Relaxed structures from a DFT study of interstitial C near the interface of SiO2 on the polar faces of 4H-SiC

They can include metastable forms and reference structures, such as a clean host or a free molecule. Learned potentials proposed many of the starting structures, and made any amorphous part.

A periodic cell (C92H8O63Si120, charge +2), relaxed in r2SCAN:
283
Lattice="11.0972 0 0 -0.4268 11.089 0 -0.8096 0.6209 25.9901" pbc="T T T"
C 4.061 4.657 0.488
C 4.929 1.657 0.64
C 3.173 7.648 0.613
C 7.961 1.06 0.722
C 1.886 2.404 0.745
C 0.973 5.323 0.712
C 6.161 6.886 0.685
C 8.281 9.045 0.696
C 2.318 10.582 0.744
C 10.852 0.132 0.752
C 10.013 3.072 0.772
C 7.034 3.912 0.761
C 9.186 6.088 0.801
C 0.187 8.311 0.79
C 5.303 9.838 0.774
Si 2.756 5.876 1.147
Si 3.625 2.923 1.215
Si 7.036 10.342 1.249
Si 6.596 2.197 1.327
Si 5.739 5.153 1.27
Si 7.856 7.341 1.336
Si 4.88 8.107 1.313
Si 1.899 8.841 1.323
Si 4.033 11.065 1.345
Si 1.46 0.683 1.359
Si 0.605 3.601 1.362
Si 8.739 4.339 1.37
Si -0.223 6.608 1.416
Si 9.987 9.52 1.362
Si 9.635 1.385 1.476
C 3.622 2.924 3.15
C 2.754 5.869 3.111
C 1.473 0.692 3.247
C 6.599 2.176 3.221
C 0.622 3.634 3.248
C 8.739 4.382 3.248
C 5.732 5.137 3.179
C 7.88 7.343 3.224
C 4.882 8.096 3.205
C 1.909 8.83 3.219
C 10.005 9.544 3.249
C 7.038 10.335 3.179
C 4.038 11.06 3.23
C 9.607 1.411 3.317
C -0.217 6.597 3.276
Si 6.176 0.453 3.837
Si 3.189 1.204 3.833
Si 5.314 3.414 3.816
Si 2.343 4.153 3.795
Si 7.442 5.619 3.833
Si 4.452 6.366 3.8
Si 1.501 7.097 3.829
Si 6.596 8.595 3.815
Si 3.611 9.331 3.843
Si 0.215 1.92 3.898
Si 8.305 2.658 3.865
Si 10.45 4.87 3.869
Si 9.586 7.828 3.87
Si 0.624 10.051 3.859
Si 8.731 10.774 3.877
C 6.178 0.445 5.742
C 3.191 1.201 5.747
C 5.321 3.411 5.727
C 2.346 4.157 5.716
C 7.449 5.623 5.736
C 4.46 6.371 5.717
C 1.499 7.102 5.737
C 6.596 8.592 5.727
C 0.209 1.924 5.782
C 8.309 2.661 5.753
C 10.45 4.879 5.758
C 9.59 7.834 5.763
C 3.614 9.331 5.75
C 0.629 10.056 5.766
C 8.732 10.781 5.769
Si 6.6 2.17 6.341
Si 3.616 2.928 6.349
Si 8.737 4.39 6.349
Si 5.737 5.141 6.338
Si 7.871 7.355 6.345
Si 4.891 8.093 6.347
Si 1.488 0.696 6.378
Si 9.588 1.423 6.362
Si 0.646 3.658 6.357
Si 2.768 5.874 6.359
Si -0.209 6.607 6.353
Si 1.914 8.825 6.367
Si 10.018 9.558 6.38
Si 7.023 10.304 6.37
Si 4.044 11.054 6.36
C 9.589 1.421 8.248
C 6.604 2.167 8.232
C 0.652 3.659 8.249
C 8.744 4.391 8.24
C 5.736 5.147 8.237
C -0.203 6.614 8.244
C 7.868 7.364 8.236
C 1.488 0.701 8.286
C 3.616 2.93 8.257
C 2.766 5.877 8.273
C 4.893 8.093 8.263
C 1.917 8.826 8.277
C 10.022 9.565 8.28
C 7.026 10.309 8.28
C 4.046 11.057 8.284
Si 10.048 3.138 8.833
Si 7.009 3.898 8.813
Si 9.171 6.147 8.812
Si 7.887 0.95 8.887
Si 4.903 1.718 8.86
Si 1.918 2.434 8.896
Si 4.043 4.648 8.892
Si 1.06 5.376 8.893
Si 6.172 6.864 8.88
Si 3.196 7.596 8.904
Si 0.208 8.331 8.891
Si 8.309 9.074 8.891
Si 5.326 9.807 8.886
Si 2.332 10.55 8.883
Si -0.656 11.295 8.892
C 10.06 3.123 10.706
C 7.004 3.894 10.676
C 9.168 6.156 10.671
C 7.892 0.953 10.817
C 4.911 1.742 10.781
C 1.92 2.439 10.822
C 4.048 4.651 10.817
C 1.057 5.369 10.819
C 6.168 6.869 10.799
C 3.199 7.591 10.834
C 0.212 8.328 10.8
C 8.309 9.076 10.802
C 5.324 9.813 10.837
C 2.34 10.553 10.816
C -0.654 11.302 10.8
Si 8.749 4.391 11.092
Si 4.057 11.104 11.221
Si 1.478 0.713 11.396
Si 9.602 1.455 11.44
Si 6.639 2.212 11.404
Si 0.609 3.648 11.443
Si 5.783 5.124 11.382
Si 2.764 5.865 11.449
Si -0.255 6.588 11.383
Si 7.888 7.331 11.389
Si 1.915 8.807 11.435
Si 10.029 9.57 11.394
Si 7.045 10.313 11.429
Si 3.611 2.949 11.451
Si 4.89 8.078 11.482
C 8.752 4.371 12.821
C 4.161 11.338 13.157
C 1.483 0.69 13.27
C 5.838 5.078 13.275
C -0.311 6.538 13.291
C 7.898 7.297 13.295
C 1.848 8.745 13.342
C 10.038 9.574 13.275
C 7.04 10.291 13.339
C 9.59 1.465 13.441
C 6.671 2.237 13.365
C 3.606 2.977 13.444
C 0.566 3.634 13.412
C 2.778 5.86 13.372
C 4.916 8.004 13.475
Si 7.653 5.461 13.812
Si 8.403 2.926 13.89
Si 10.199 4.808 13.86
Si 1.36 7.003 13.929
Si 9.592 7.833 13.862
Si 0.626 10.047 13.919
Si 6.417 0.55 14.017
Si 3.028 1.343 14.008
Si 0.212 1.891 14.018
Si 5.381 3.431 13.983
Si 4.564 6.225 13.962
Si 6.666 8.528 14.009
C 3.847 10.46 13.989
Si 8.77 10.782 13.951
Si 2.226 4.217 14.057
Si 3.422 8.75 14.32
C 8.736 4.43 15.16
H 1.226 7.026 15.384
O 9.549 7.96 15.491
O 6.045 0.452 15.571
O 2.952 1.088 15.611
O 5.537 3.583 15.61
O 4.734 6.071 15.592
O 6.996 8.577 15.629
O 0.722 10.218 15.555
O 8.747 10.521 15.579
O 0.44 1.654 15.672
O 1.976 4.417 15.672
O 3.164 8.536 15.868
H 8.718 4.459 16.246
Si 8.501 9.011 16.171
Si 1.533 0.546 16.277
Si 5.152 4.834 16.579
Si 6.19 0.68 17.185
H 10.427 1.845 17.163
Si 2.337 4.928 17.183
O 7.463 1.652 17.335
O 2.294 6.533 17.344
O 3.846 4.413 17.43
Si 2.95 8.002 17.396
O 4.871 1.431 17.749
O 6.227 5.239 17.698
O 8.763 8.951 17.73
O 5.926 10.28 17.813
O 1.291 11.445 17.852
O 10.028 1.509 17.974
O 4.441 8.004 17.988
O 1.968 8.973 18.214
O 1.431 4.261 18.329
Si 8.601 2.105 18.407
O 8.682 3.735 18.47
O 8.96 6.45 18.692
Si 5.532 8.963 18.702
O 6.786 8.007 19.028
Si 8.402 7.954 18.96
Si 1.457 10.288 19.025
Si 4.582 2.141 19.194
Si 5.895 4.976 19.314
O 3.021 2.479 19.401
O 5.514 3.414 19.442
Si 8.724 5.029 19.462
Si 1.859 3.538 19.737
O 0.017 10.094 19.696
O 8.151 1.416 19.793
H 4.838 5.849 19.81
O 7.264 5.181 20.148
O 4.889 9.475 20.071
O 2.53 10.614 20.204
O 5.052 1.054 20.276
O 0.534 2.822 20.322
O 9.048 8.571 20.288
O 9.864 4.791 20.569
Si 4.079 10.699 20.726
O 2.379 4.607 20.864
Si 10.059 9.697 20.86
Si 8.627 1.153 21.315
Si -0.527 3.544 21.337
O 9.2 10.967 21.362
O 1.043 6.692 21.737
O 9.453 2.476 21.764
O -0.223 9.031 22.084
O 7.303 0.924 22.221
Si 1.626 5.238 22.171
O 4.494 10.643 22.282
O 0.381 4.218 22.518
Si 0.202 7.635 22.755
Si 5.599 11.519 23.105
O 9.965 6.803 23.187
O 2.529 5.51 23.485
O 5.203 1.579 23.842
O 1.157 7.914 24.037
O 8.823 4.482 24.09
O 4.12 3.721 24.217
O 9.772 2.057 24.315
O 5.078 6.014 24.294
O 3.942 8.211 24.256
O 6.686 8.265 24.263
O 2.379 10.136 24.318
O 8.706 10.399 24.324
O 6.155 10.67 24.345
O -0.005 11.254 24.32
O 2.608 1.613 24.36
Si 9.587 5.895 24.462
Si 3.68 5.197 24.587
Si 4.062 2.229 24.748
Si 5.326 7.536 24.802
Si 2.446 8.582 24.751
Si 7.324 9.683 24.834
Si 1.494 11.341 24.888
Si 9.632 11.647 24.877
Si 8.796 3.144 25.033
O 7.446 2.16 25.314
O -0.094 5.68 25.274
O 8.555 6.793 25.344
H 0.994 3.036 25.64
H 6.256 4.52 25.656
H -0.644 8.887 25.684
H 4.457 10.469 25.672

A periodic cell (C92H8O63Si120, charge +2), relaxed in r2SCAN:
283
Lattice="11.0972 0 0 -0.4268 11.089 0 -0.8096 0.6209 25.9901" pbc="T T T"
C 4.059 4.661 0.481
C 3.177 7.644 0.608
C 10.855 0.13 0.747
C 7.965 1.057 0.717
C 4.92 1.667 0.653
C 1.889 2.404 0.74
C 7.037 3.908 0.75
C 0.976 5.32 0.705
C 6.166 6.883 0.675
C 8.287 9.039 0.693
C 2.322 10.578 0.737
C 10.018 3.071 0.768
C 9.189 6.083 0.793
C 0.19 8.307 0.78
C 5.305 9.838 0.765
Si 2.757 5.875 1.144
Si 3.622 2.928 1.22
Si 7.04 10.338 1.242
Si 6.599 2.195 1.322
Si 5.742 5.15 1.261
Si 7.86 7.335 1.33
Si 4.884 8.105 1.305
Si 1.902 8.837 1.315
Si 4.035 11.064 1.341
Si 1.464 0.681 1.352
Si 0.609 3.599 1.358
Si 8.742 4.335 1.363
Si -0.22 6.604 1.407
Si 9.991 9.516 1.355
Si 9.637 1.383 1.473
C 3.625 2.924 3.148
C 2.758 5.863 3.104
C 1.477 0.69 3.237
C 6.604 2.173 3.214
C 0.626 3.631 3.241
C 8.743 4.376 3.242
C 5.738 5.131 3.17
C 7.885 7.336 3.216
C 4.889 8.091 3.194
C 1.914 8.825 3.209
C 10.01 9.54 3.24
C 7.043 10.331 3.169
C 4.043 11.057 3.222
C 9.61 1.409 3.311
C -0.213 6.591 3.266
Si 6.183 0.45 3.829
Si 3.193 1.201 3.825
Si 5.319 3.409 3.813
Si 2.347 4.148 3.793
Si 7.447 5.613 3.827
Si 4.458 6.359 3.791
Si 1.505 7.091 3.819
Si 6.604 8.591 3.806
Si 3.617 9.326 3.831
Si 0.629 10.047 3.847
Si 0.218 1.917 3.889
Si 8.307 2.654 3.863
Si 10.452 4.864 3.862
Si 9.591 7.823 3.86
Si 8.736 10.771 3.868
C 6.188 0.442 5.729
C 3.197 1.195 5.733
C 5.327 3.403 5.723
C 2.353 4.145 5.712
C 7.455 5.617 5.73
C 4.468 6.361 5.705
C 1.505 7.092 5.723
C 6.608 8.587 5.714
C 3.623 9.324 5.732
C 0.635 10.052 5.749
C 0.211 1.921 5.771
C 8.31 2.656 5.754
C 10.453 4.871 5.751
C 9.598 7.828 5.751
C 8.739 10.779 5.756
Si 6.601 2.162 6.349
Si 3.626 2.915 6.349
Si 0.65 3.651 6.349
Si 5.745 5.132 6.333
Si 2.775 5.861 6.343
Si -0.204 6.598 6.339
Si 7.88 7.348 6.336
Si 4.903 8.087 6.328
Si 1.921 8.819 6.343
Si 4.055 11.05 6.344
Si 1.493 0.694 6.36
Si 9.591 1.42 6.356
Si 8.74 4.384 6.351
Si 10.024 9.555 6.362
Si 7.032 10.301 6.36
C 9.592 1.419 8.242
C 6.601 2.156 8.247
C 0.656 3.652 8.241
C 8.747 4.384 8.248
C 5.747 5.135 8.232
C -0.197 6.603 8.231
C 7.883 7.354 8.229
C 4.91 8.086 8.231
C 1.925 8.819 8.245
C 4.058 11.048 8.248
C 1.492 0.701 8.259
C 3.631 2.909 8.261
C 2.775 5.857 8.254
C 10.028 9.561 8.26
C 7.037 10.307 8.263
Si 10.053 3.131 8.833
Si 7.011 3.884 8.829
Si 9.182 6.139 8.816
Si 3.215 7.582 8.847
Si 2.352 10.556 8.84
Si 7.89 0.945 8.891
Si 4.904 1.679 8.9
Si 1.928 2.431 8.882
Si 4.057 4.629 8.881
Si 1.067 5.367 8.877
Si 6.183 6.856 8.862
Si 0.212 8.323 8.852
Si 8.313 9.071 8.873
Si 5.332 9.808 8.869
Si -0.649 11.293 8.869
C 10.067 3.119 10.711
C 7.005 3.878 10.7
C 9.188 6.149 10.691
C 2.351 10.564 10.727
C 7.895 0.95 10.821
C 4.902 1.678 10.848
C 1.93 2.444 10.804
C 4.068 4.628 10.806
C 1.069 5.361 10.815
C 6.184 6.862 10.779
C 3.221 7.577 10.755
C 0.216 8.321 10.766
C 8.315 9.072 10.785
C 5.335 9.809 10.778
C -0.648 11.301 10.779
Si 8.753 4.379 11.112
Si 1.5 0.711 11.332
Si 1.946 8.833 11.254
Si 9.602 1.448 11.437
Si 6.62 2.188 11.449
Si 0.618 3.633 11.443
Si 5.792 5.13 11.386
Si 2.794 5.854 11.385
Si -0.225 6.591 11.373
Si 7.897 7.331 11.38
Si 4.911 8.099 11.411
Si 10.028 9.569 11.351
Si 7.038 10.307 11.414
Si 4.048 11.018 11.395
Si 3.626 2.924 11.468
C 8.765 4.371 12.845
C 2.031 8.863 13.127
C 1.519 0.707 13.213
C 5.821 5.151 13.287
C 2.815 5.858 13.323
C 7.898 7.311 13.289
C 10.057 9.576 13.257
C 7.044 10.302 13.315
C 4.006 10.876 13.306
C 9.603 1.463 13.447
C 6.609 2.188 13.412
C 0.581 3.616 13.436
C -0.219 6.587 13.376
C 4.8 8.2 13.377
C 3.609 2.929 13.453
Si 1.541 7.115 13.683
C 3.625 9.325 13.705
Si 0.674 10.081 13.651
Si 7.652 5.473 13.816
Si 3.217 1.14 13.907
Si 8.365 2.898 13.903
Si 10.219 4.794 13.897
Si 4.546 6.377 13.928
Si 9.601 7.85 13.872
Si 8.74 10.797 13.944
Si 6.159 0.394 13.969
Si 0.25 1.842 13.989
Si 5.358 3.461 13.984
Si 2.255 4.195 14.043
Si 6.627 8.583 13.957
C 8.732 4.431 15.177
Si 2.613 9.041 15.213
H 1.943 7.561 15.255
O 1.177 10.018 15.367
O 9.548 7.979 15.5
O 3.063 1.012 15.568
O 0.487 1.384 15.641
O 5.484 3.706 15.612
O 1.952 4.54 15.646
O 4.681 6.237 15.572
O 6.962 8.573 15.585
O 8.756 10.502 15.573
O 5.558 11.381 15.578
Si 8.447 8.999 16.157
Si 1.706 0.481 16.26
H 8.709 4.464 16.263
Si 5.12 4.986 16.547
O 3.187 9.032 16.673
H 10.299 1.561 17.069
Si 6.137 0.513 17.172
Si 2.301 5.018 17.167
O 2.217 6.638 17.341
O 7.403 1.503 17.358
O 3.821 4.57 17.416
O 6.196 5.391 17.671
O 8.68 8.912 17.721
O 4.82 1.251 17.775
O 5.862 10.112 17.828
O 1.357 11.188 17.798
Si 2.879 7.994 17.914
O 9.978 1.429 17.967
O 1.41 4.324 18.306
Si 8.544 2.03 18.389
O 8.634 3.668 18.419
O 4.362 7.842 18.49
O 8.936 6.406 18.67
O 1.783 8.759 18.802
Si 5.532 8.92 18.893
Si 8.413 7.917 18.976
Si 4.587 2.127 19.13
O 5.561 3.385 19.192
O 6.809 7.993 19.202
Si 1.423 10.293 19.214
O 3.028 2.523 19.283
Si 5.893 4.962 19.259
Si 8.708 4.964 19.414
Si 1.874 3.568 19.69
O 8.133 1.402 19.817
H 4.82 5.726 19.877
O -0.033 10.365 19.852
O 7.255 5.115 20.114
O 9.178 8.533 20.237
O 4.972 9.624 20.212
O 0.574 2.814 20.279
O 2.555 10.739 20.279
O 5.039 1.191 20.351
O 9.859 4.729 20.508
O 2.393 4.629 20.825
Si 4.099 10.829 20.815
Si 10.027 9.724 20.923
Si 8.597 1.154 21.342
Si -0.499 3.516 21.296
O 9.045 10.884 21.446
O 9.516 2.426 21.748
O 1.034 6.701 21.711
Si 1.634 5.25 22.139
O -0.222 9.042 22.112
O 7.279 1.028 22.27
O 4.454 10.775 22.375
O 0.397 4.216 22.47
Si 0.203 7.63 22.754
O 9.967 6.791 23.176
Si 5.613 11.592 23.178
O 2.532 5.537 23.451
O 5.26 1.644 23.957
O 1.163 7.891 24.033
O 8.832 4.473 24.08
O 4.055 3.725 24.203
O 3.945 8.205 24.248
O 9.79 2.056 24.307
O 5.076 6.008 24.286
O 6.687 8.265 24.253
O 2.369 10.118 24.308
O 8.718 10.39 24.327
O 0 11.251 24.312
O 2.624 1.59 24.35
O 6.175 10.675 24.358
Si 9.59 5.887 24.455
Si 3.663 5.211 24.575
Si 2.448 8.569 24.747
Si 4.043 2.25 24.779
Si 5.33 7.531 24.795
Si 7.335 9.675 24.835
Si 1.498 11.328 24.884
Si 9.639 11.645 24.874
Si 8.813 3.138 25.03
O 7.478 2.142 25.314
O -0.091 5.675 25.267
O 8.554 6.784 25.334
H 1.001 3.038 25.634
H 6.262 4.515 25.644
H -0.641 8.884 25.674
H 4.456 10.467 25.663

A periodic cell (C92H8O63Si120, net moment 2 μB), relaxed in r2SCAN:
283
Lattice="11.0972 0 0 -0.4268 11.089 0 -0.8096 0.6209 25.9901" pbc="T T T"
C 4.063 4.651 0.488
C 4.932 1.65 0.638
C 3.173 7.642 0.613
C 7.963 1.056 0.723
C 1.887 2.398 0.746
C 0.975 5.317 0.715
C 6.161 6.88 0.686
C 8.28 9.041 0.695
C 2.32 10.576 0.746
C 10.854 0.125 0.756
C 10.015 3.068 0.775
C 7.036 3.906 0.762
C 9.187 6.083 0.801
C 0.187 8.305 0.79
C 5.304 9.833 0.773
Si 3.627 2.915 1.221
Si 2.757 5.87 1.155
Si 6.598 2.191 1.333
Si 5.741 5.146 1.278
Si 7.857 7.336 1.341
Si 4.88 8.102 1.319
Si 1.899 8.835 1.329
Si 7.036 10.337 1.257
Si 1.462 0.678 1.368
Si 0.608 3.595 1.37
Si 8.74 4.334 1.376
Si -0.222 6.602 1.421
Si 9.987 9.514 1.369
Si 4.035 11.059 1.352
Si 9.636 1.38 1.483
C 3.623 2.918 3.149
C 2.755 5.862 3.111
C 1.473 0.687 3.248
C 6.599 2.17 3.221
C 0.623 3.627 3.248
C 8.74 4.376 3.248
C 5.732 5.131 3.179
C 7.88 7.337 3.222
C 4.882 8.091 3.204
C 1.91 8.824 3.219
C 10.005 9.539 3.249
C 7.038 10.33 3.179
C 4.038 11.055 3.23
C 9.607 1.405 3.317
C -0.217 6.591 3.275
Si 6.175 0.448 3.848
Si 3.189 1.198 3.845
Si 5.314 3.407 3.827
Si 2.344 4.146 3.806
Si 7.442 5.613 3.841
Si 4.452 6.36 3.809
Si 1.501 7.092 3.838
Si 6.595 8.59 3.824
Si 0.215 1.914 3.908
Si 8.304 2.652 3.874
Si 10.45 4.863 3.877
Si 9.586 7.822 3.877
Si 3.611 9.326 3.853
Si 0.624 10.045 3.869
Si 8.73 10.769 3.887
C 6.176 0.439 5.742
C 3.191 1.195 5.748
C 5.319 3.404 5.727
C 2.348 4.15 5.717
C 7.448 5.618 5.732
C 4.458 6.366 5.715
C 1.499 7.097 5.735
C 6.594 8.587 5.725
C 3.613 9.326 5.75
C 0.208 1.918 5.783
C 8.306 2.654 5.753
C 10.45 4.872 5.756
C 9.59 7.829 5.76
C 0.628 10.051 5.765
C 8.729 10.775 5.768
Si 5.735 5.135 6.347
Si 1.49 0.69 6.395
Si 9.586 1.417 6.375
Si 6.596 2.162 6.359
Si 3.617 2.919 6.369
Si 0.646 3.651 6.369
Si 8.736 4.384 6.357
Si 2.767 5.868 6.37
Si -0.21 6.601 6.361
Si 7.869 7.35 6.353
Si 4.889 8.089 6.362
Si 1.914 8.82 6.382
Si 10.017 9.553 6.391
Si 7.02 10.299 6.386
Si 4.043 11.048 6.382
C 9.587 1.415 8.247
C 6.597 2.158 8.237
C 0.652 3.652 8.247
C 8.742 4.385 8.233
C 5.734 5.142 8.23
C -0.205 6.608 8.238
C 7.866 7.361 8.229
C 1.49 0.694 8.288
C 3.618 2.92 8.263
C 2.764 5.87 8.269
C 4.89 8.089 8.26
C 1.915 8.822 8.275
C 10.019 9.561 8.276
C 7.02 10.304 8.28
C 4.043 11.049 8.284
Si 10.047 3.132 8.84
Si 7.004 3.891 8.819
Si 9.167 6.143 8.815
Si 7.883 0.943 8.902
Si 4.896 1.697 8.906
Si 1.92 2.427 8.915
Si 4.041 4.641 8.904
Si 1.058 5.371 8.902
Si 6.169 6.861 8.886
Si 3.193 7.591 8.915
Si 0.206 8.327 8.899
Si 8.305 9.073 8.9
Si 5.316 9.806 8.921
Si 2.339 10.544 8.919
Si -0.654 11.291 8.905
C 10.058 3.12 10.702
C 7.001 3.891 10.667
C 9.163 6.153 10.661
C 7.888 0.948 10.812
C 4.903 1.72 10.811
C 1.921 2.436 10.823
C 4.046 4.65 10.811
C 1.053 5.365 10.813
C 6.167 6.864 10.787
C 3.194 7.586 10.825
C 0.203 8.322 10.79
C 8.306 9.076 10.798
C 5.312 9.805 10.837
C 2.341 10.541 10.821
C -0.653 11.301 10.799
Si 8.745 4.389 11.091
Si 1.489 0.701 11.414
Si 9.597 1.449 11.446
Si 6.63 2.21 11.42
Si 5.782 5.122 11.384
Si -0.261 6.585 11.385
Si 7.883 7.331 11.389
Si 1.906 8.802 11.447
Si 10.028 9.57 11.403
Si 7.026 10.306 11.441
Si 4.049 11.084 11.413
Si 3.615 2.947 11.48
Si 0.61 3.641 11.453
Si 2.761 5.865 11.458
Si 4.888 8.074 11.492
C 8.757 4.38 12.813
C 1.507 0.697 13.273
C 6.697 2.264 13.343
C 5.839 5.083 13.267
C -0.323 6.533 13.278
C 7.893 7.308 13.287
C 1.823 8.711 13.323
C 10.04 9.586 13.278
C 7.022 10.303 13.332
C 4.147 11.367 13.264
C 9.593 1.471 13.426
C 3.591 3.021 13.437
C 0.566 3.635 13.41
C 2.763 5.868 13.368
C 4.91 7.978 13.444
Si 10.199 4.812 13.846
Si 7.651 5.467 13.797
Si 9.592 7.839 13.845
Si 6.29 0.567 13.938
Si 8.391 2.929 13.867
Si 5.379 3.428 13.948
Si 4.557 6.231 13.946
Si 1.346 7.009 13.919
Si 0.663 10.054 13.907
Si 8.744 10.792 13.935
Si 3.152 1.299 13.961
Si 0.228 1.88 14.003
Si 2.242 4.217 14.041
Si 6.637 8.547 13.987
Si 3.424 8.796 14.274
C 3.818 10.472 14.284
C 8.735 4.435 15.144
H 1.159 6.978 15.371
O 9.542 7.959 15.479
O 0.78 10.241 15.546
O 6.169 0.571 15.552
O 2.923 1.26 15.603
O 5.549 3.564 15.587
O 4.736 6.047 15.583
O 6.987 8.58 15.616
O 8.748 10.53 15.569
O 0.389 1.638 15.669
O 1.984 4.427 15.667
O 3.111 8.317 15.779
Si 8.493 9.02 16.137
Si 1.568 0.595 16.233
H 8.716 4.466 16.23
Si 5.156 4.805 16.548
Si 6.215 0.732 17.144
H 10.395 1.711 17.105
Si 2.351 4.905 17.174
Si 2.945 7.971 17.337
O 7.462 1.721 17.39
O 3.862 4.384 17.427
O 2.303 6.495 17.437
O 4.885 1.458 17.743
O 6.236 5.208 17.677
O 8.775 8.964 17.702
O 5.944 10.328 17.791
O 1.307 11.468 17.824
O 4.441 8.053 17.935
O 10.042 1.507 17.985
O 1.975 8.976 18.151
O 1.442 4.22 18.319
Si 8.632 2.129 18.418
O 8.738 3.757 18.5
Si 5.541 8.995 18.641
O 8.979 6.477 18.716
Si 8.404 7.984 18.93
O 6.788 8.024 18.98
Si 1.479 10.292 18.96
Si 4.592 2.15 19.185
Si 5.894 4.985 19.285
O 3.027 2.46 19.436
O 5.498 3.434 19.481
Si 8.732 5.055 19.475
Si 1.861 3.524 19.73
O 0.051 10.094 19.678
O 8.188 1.451 19.817
H 4.848 5.88 19.768
O 4.928 9.483 20.042
O 7.258 5.2 20.134
O 2.557 10.602 20.154
O 5.072 1.062 20.269
O 0.525 2.837 20.335
O 9.034 8.62 20.264
O 9.85 4.82 20.614
Si 4.101 10.697 20.684
Si 10.081 9.715 20.829
O 2.379 4.601 20.863
Si 8.655 1.165 21.326
Si -0.528 3.562 21.35
O 9.247 10.992 21.369
O 1.054 6.692 21.738
O 9.463 2.492 21.803
O -0.222 9.024 22.061
O 7.326 0.915 22.23
Si 1.637 5.236 22.166
O 4.505 10.637 22.253
O 0.39 4.227 22.533
Si 0.205 7.638 22.743
Si 5.603 11.509 23.085
O 9.971 6.804 23.189
O 2.541 5.509 23.483
O 5.202 1.566 23.831
O 1.157 7.921 24.029
O 8.832 4.478 24.093
O 4.126 3.714 24.218
O 9.782 2.054 24.329
O 5.083 6.008 24.296
O 3.942 8.202 24.258
O 6.686 8.259 24.268
O 2.385 10.133 24.323
O 8.704 10.399 24.327
O 6.149 10.659 24.332
O -0.002 11.245 24.325
O 2.61 1.607 24.361
Si 9.595 5.892 24.462
Si 3.684 5.19 24.591
Si 4.068 2.219 24.747
Si 5.326 7.53 24.808
Si 2.446 8.577 24.753
Si 7.32 9.682 24.835
Si 1.498 11.336 24.894
Si 9.635 11.641 24.885
Si 8.801 3.141 25.039
O 7.448 2.158 25.313
O -0.087 5.68 25.274
O 8.559 6.787 25.342
H 0.995 3.03 25.641
H 6.258 4.514 25.658
H -0.644 8.881 25.684
H 4.46 10.464 25.672
